Relaxed crystal structures

Ba3AlN3 (P63/m), relaxed in r2SCAN:
{"group": "P6_3/m", "cell": {"a": 8.165, "c": 5.629}, "sites": [["Ba", "6h", 0.3621, 0.0644, 0.25], ["Al", "2c", "1/3", "2/3", 0.25], ["N", "6h", 0.1213, 0.6916, 0.25]]}

Ba3GaN3 (P63/m), relaxed in r2SCANh:
{"group": "P6_3/m", "cell": {"a": 8.005, "c": 5.758}, "sites": [["Ba", "6h", 0.3614, 0.0684, 0.25], ["Ga", "2c", "1/3", "2/3", 0.25], ["N", "6h", 0.1089, 0.6914, 0.25]]}
